Relaxed structures from a DFT study of MoO(OH) adsorbed on Mo/Si-terminated tetragonal MoSi2(110)

They can include metastable forms and reference structures, such as a clean host or a free molecule. Learned potentials proposed many of the starting structures, and made any amorphous part.

A slab (HMo29O2Si56), relaxed in rev-vdW-DF2 with the first 42 atoms held:
88
Lattice="12.0174 0 0 -6.0044 10.4182 0 0 0 22.5" pbc="T T F"
Si 10.746 0.245 6
Mo 8.155 0.744 6
Si 5.564 1.243 6
Si 3.021 1.733 6
Mo 0.43 2.232 6
Si 9.857 2.732 6
Si 7.314 3.222 6
Mo 4.723 3.721 6
Si 2.132 4.22 6
Si -0.411 4.71 6
Mo -3.002 5.209 6
Si 6.424 5.708 6
Si 3.881 6.198 6
Mo 1.29 6.697 6
Si -1.301 7.197 6
Si -3.844 7.686 6
Mo 5.583 8.186 6
Si 2.992 8.685 6
Si 0.449 9.175 6
Mo -2.142 9.674 6
Si -4.733 10.173 6
Mo 0 0 8.274
Si 9.426 0.499 8.274
Si 6.884 0.989 8.274
Mo 4.293 1.488 8.274
Si 1.702 1.988 8.274
Si -0.841 2.477 8.274
Mo 8.585 2.977 8.274
Si 5.994 3.476 8.274
Si 3.451 3.966 8.274
Mo 0.86 4.465 8.274
Si -1.731 4.964 8.274
Si 7.744 5.454 8.274
Mo 5.153 5.953 8.274
Si 2.562 6.452 8.274
Si 0.019 6.942 8.274
Mo -2.572 7.441 8.274
Si 6.854 7.941 8.274
Si 4.312 8.431 8.274
Mo 1.721 8.93 8.274
Si -0.871 9.429 8.274
Si -3.413 9.919 8.274
Mo 8.15 0.731 10.532
Mo 0.431 2.233 10.489
Mo 4.729 3.732 10.528
Mo -3.007 5.216 10.512
Mo 1.29 6.708 10.548
Mo -2.138 9.668 10.509
Si -4.721 10.181 10.547
Si 10.749 0.26 10.555
Si 5.569 1.242 10.564
Si 3.022 1.728 10.555
Si 9.855 2.739 10.559
Si 7.309 3.221 10.565
Si 2.13 4.208 10.552
Si -0.426 4.702 10.552
Si 6.421 5.709 10.584
Si 3.881 6.199 10.613
Si -1.299 7.197 10.569
Si -3.846 7.685 10.562
Mo 5.579 8.172 10.551
Si 2.99 8.679 10.599
Si 0.449 9.172 10.584
Mo 0.038 0.047 12.689
Mo 4.299 1.487 12.704
Mo 8.577 2.984 12.707
Mo 0.828 4.416 12.687
Mo -2.581 7.447 12.709
Si 9.423 0.577 12.821
Si 6.904 0.987 12.834
Si 1.687 1.999 12.802
Si -0.826 2.469 12.804
Si 5.971 3.483 12.837
Si 3.441 3.887 12.807
Si -1.775 4.962 12.826
Si 7.748 5.438 12.813
Si 2.444 6.299 12.836
Si -0.018 6.89 12.845
Si 6.912 8.02 12.819
Si 4.393 8.625 12.823
Mo 1.74 8.946 12.823
Si -0.891 9.442 12.816
Si -3.374 9.934 12.81
Mo 5.126 5.932 12.869
Mo 3.48 7.408 14.645
O 4.904 6.314 14.902
O 2.016 8.754 15.015
H 1.831 9.454 15.661

A slab (HMo29O2Si56), relaxed in rev-vdW-DF2 with the first 42 atoms held:
88
Lattice="12.0174 0 0 -6.0044 10.4182 0 0 0 22.5" pbc="T T F"
Si 10.746 0.245 6
Mo 8.155 0.744 6
Si 5.564 1.243 6
Si 3.021 1.733 6
Mo 0.43 2.232 6
Si 9.857 2.732 6
Si 7.314 3.222 6
Mo 4.723 3.721 6
Si 2.132 4.22 6
Si -0.411 4.71 6
Mo -3.002 5.209 6
Si 6.424 5.708 6
Si 3.881 6.198 6
Mo 1.29 6.697 6
Si -1.301 7.197 6
Si -3.844 7.686 6
Mo 5.583 8.186 6
Si 2.992 8.685 6
Si 0.449 9.175 6
Mo -2.142 9.674 6
Si -4.733 10.173 6
Mo 0 0 8.274
Si 9.426 0.499 8.274
Si 6.884 0.989 8.274
Mo 4.293 1.488 8.274
Si 1.702 1.988 8.274
Si -0.841 2.477 8.274
Mo 8.585 2.977 8.274
Si 5.994 3.476 8.274
Si 3.451 3.966 8.274
Mo 0.86 4.465 8.274
Si -1.731 4.964 8.274
Si 7.744 5.454 8.274
Mo 5.153 5.953 8.274
Si 2.562 6.452 8.274
Si 0.019 6.942 8.274
Mo -2.572 7.441 8.274
Si 6.854 7.941 8.274
Si 4.312 8.431 8.274
Mo 1.721 8.93 8.274
Si -0.871 9.429 8.274
Si -3.413 9.919 8.274
Mo 8.156 0.744 10.51
Mo 0.426 2.234 10.511
Mo 4.721 3.711 10.525
Mo -3 5.223 10.525
Mo 1.293 6.694 10.511
Mo 5.582 8.185 10.508
Si 0.464 9.17 10.541
Si -4.748 10.175 10.541
Si 10.729 0.25 10.557
Si 5.567 1.246 10.588
Si 3.02 1.738 10.588
Si 9.856 2.735 10.564
Si 7.308 3.222 10.566
Si 2.135 4.216 10.569
Si -0.417 4.711 10.569
Si 6.43 5.706 10.567
Si 3.882 6.194 10.564
Si -1.299 7.194 10.588
Si -3.844 7.685 10.593
Si 3.008 8.679 10.555
Mo -2.142 9.67 10.57
Mo 11.992 0.004 12.689
Mo 8.583 2.989 12.706
Mo 0.857 4.467 12.711
Mo 5.155 5.946 12.707
Mo 1.744 8.915 12.686
Si 9.405 0.504 12.842
Si 6.961 0.99 12.825
Mo 4.292 1.479 12.821
Si 1.631 2.021 12.823
Si -0.843 2.476 12.826
Si 5.963 3.502 12.832
Si 3.484 3.967 12.83
Si -1.768 4.973 12.837
Si 7.787 5.44 12.843
Si 2.565 6.446 12.827
Si 0.1 6.915 12.816
Si 6.768 7.94 12.816
Si 4.326 8.429 12.84
Si -0.728 9.434 12.8
Si -3.543 9.984 12.799
Mo -2.57 7.464 12.876
Mo -2.149 9.628 14.7
O -2.529 7.863 14.913
O 4.217 1.163 15.032
H 4.254 1.844 15.721

A slab (HMo29O2Si56), relaxed in rev-vdW-DF2 with the first 42 atoms held:
88
Lattice="12.0174 0 0 -6.0044 10.4182 0 0 0 22.5" pbc="T T F"
Si 10.746 0.245 6
Mo 8.155 0.744 6
Si 5.564 1.243 6
Si 3.021 1.733 6
Mo 0.43 2.232 6
Si 9.857 2.732 6
Si 7.314 3.222 6
Mo 4.723 3.721 6
Si 2.132 4.22 6
Si -0.411 4.71 6
Mo -3.002 5.209 6
Si 6.424 5.708 6
Si 3.881 6.198 6
Mo 1.29 6.697 6
Si -1.301 7.197 6
Si -3.844 7.686 6
Mo 5.583 8.186 6
Si 2.992 8.685 6
Si 0.449 9.175 6
Mo -2.142 9.674 6
Si -4.733 10.173 6
Mo 0 0 8.274
Si 9.426 0.499 8.274
Si 6.884 0.989 8.274
Mo 4.293 1.488 8.274
Si 1.702 1.988 8.274
Si -0.841 2.477 8.274
Mo 8.585 2.977 8.274
Si 5.994 3.476 8.274
Si 3.451 3.966 8.274
Mo 0.86 4.465 8.274
Si -1.731 4.964 8.274
Si 7.744 5.454 8.274
Mo 5.153 5.953 8.274
Si 2.562 6.452 8.274
Si 0.019 6.942 8.274
Mo -2.572 7.441 8.274
Si 6.854 7.941 8.274
Si 4.312 8.431 8.274
Mo 1.721 8.93 8.274
Si -0.871 9.429 8.274
Si -3.413 9.919 8.274
Mo 8.149 0.757 10.508
Si 3.012 1.696 10.544
Mo 0.419 2.243 10.534
Mo 4.737 3.735 10.535
Si 2.103 4.241 10.536
Mo -2.993 5.212 10.522
Mo 5.586 8.189 10.512
Mo -2.143 9.663 10.495
Si 10.734 0.254 10.554
Si 5.575 1.248 10.563
Si 9.844 2.732 10.575
Si 7.306 3.236 10.582
Si -0.414 4.705 10.605
Si 6.431 5.715 10.555
Si 3.876 6.211 10.608
Mo 1.291 6.682 10.552
Si -1.293 7.193 10.558
Si -3.848 7.691 10.567
Si 2.989 8.698 10.559
Si 0.447 9.182 10.555
Si -4.736 10.164 10.559
Si 3.308 3.65 12.576
Mo 4.291 1.404 12.698
Mo 8.546 3.001 12.732
Mo -2.563 7.438 12.7
Mo 1.71 8.963 12.706
Mo 5.988 10.407 12.696
Si 9.392 0.526 12.815
Si 6.89 0.998 12.837
Si -0.846 2.49 12.841
Si 7.766 5.473 12.784
Mo 5.147 5.992 12.781
Si 0.017 6.974 12.813
Si 6.832 7.947 12.842
Si 4.34 8.458 12.803
Si -0.885 9.398 12.795
Si -3.398 9.872 12.813
Si 1.626 1.854 12.852
Mo 0.911 4.43 12.861
Si -1.757 4.968 12.852
Si 2.613 6.644 12.95
Si 5.976 3.415 13.092
O 5.322 4.525 14.304
Mo 3.255 4.92 14.462
O 1.282 4.698 15.035
H 0.781 5.432 15.429

A slab (HMo29O2Si56), relaxed in rev-vdW-DF2 with the first 42 atoms held:
88
Lattice="12.0174 0 0 -6.0044 10.4182 0 0 0 22.5" pbc="T T F"
Si 10.746 0.245 6
Mo 8.155 0.744 6
Si 5.564 1.243 6
Si 3.021 1.733 6
Mo 0.43 2.232 6
Si 9.857 2.732 6
Si 7.314 3.222 6
Mo 4.723 3.721 6
Si 2.132 4.22 6
Si -0.411 4.71 6
Mo -3.002 5.209 6
Si 6.424 5.708 6
Si 3.881 6.198 6
Mo 1.29 6.697 6
Si -1.301 7.197 6
Si -3.844 7.686 6
Mo 5.583 8.186 6
Si 2.992 8.685 6
Si 0.449 9.175 6
Mo -2.142 9.674 6
Si -4.733 10.173 6
Mo 0 0 8.274
Si 9.426 0.499 8.274
Si 6.884 0.989 8.274
Mo 4.293 1.488 8.274
Si 1.702 1.988 8.274
Si -0.841 2.477 8.274
Mo 8.585 2.977 8.274
Si 5.994 3.476 8.274
Si 3.451 3.966 8.274
Mo 0.86 4.465 8.274
Si -1.731 4.964 8.274
Si 7.744 5.454 8.274
Mo 5.153 5.953 8.274
Si 2.562 6.452 8.274
Si 0.019 6.942 8.274
Mo -2.572 7.441 8.274
Si 6.854 7.941 8.274
Si 4.312 8.431 8.274
Mo 1.721 8.93 8.274
Si -0.871 9.429 8.274
Si -3.413 9.919 8.274
Mo 8.154 0.744 10.508
Si 3.036 1.729 10.54
Si 9.841 2.734 10.541
Mo 4.724 3.72 10.51
Mo 9.011 5.211 10.511
Mo 1.288 6.687 10.525
Mo 5.585 8.2 10.525
Mo -2.139 9.671 10.511
Si 10.746 0.244 10.593
Si 5.581 1.237 10.555
Mo 0.43 2.228 10.57
Si 7.297 3.227 10.557
Si 2.135 4.222 10.588
Si -0.412 4.714 10.588
Si 6.423 5.712 10.564
Si 3.876 6.199 10.566
Si -1.297 7.193 10.569
Si -3.85 7.688 10.569
Si 2.998 8.683 10.567
Si 0.449 9.171 10.564
Si -4.731 10.171 10.588
Mo 4.317 1.473 12.686
Mo 8.56 2.981 12.69
Mo 5.151 5.966 12.706
Mo -2.576 7.444 12.711
Mo 1.723 8.922 12.707
Si 9.34 0.498 12.816
Si 6.898 0.988 12.84
Si 1.844 1.992 12.8
Si -0.971 2.543 12.799
Si 5.972 3.482 12.842
Si 3.529 3.967 12.825
Mo 0.859 4.456 12.821
Si -1.801 4.998 12.822
Si 7.742 5.453 12.826
Si 2.531 6.479 12.831
Si 0.051 6.943 12.83
Si 6.817 7.95 12.837
Si 4.354 8.417 12.843
Si -0.867 9.422 12.827
Si -3.332 9.892 12.816
Mo 0.001 0.023 12.876
Mo 0.425 2.187 14.699
O 0.031 0.426 14.912
O 0.781 4.142 15.032
H 0.767 4.829 15.716
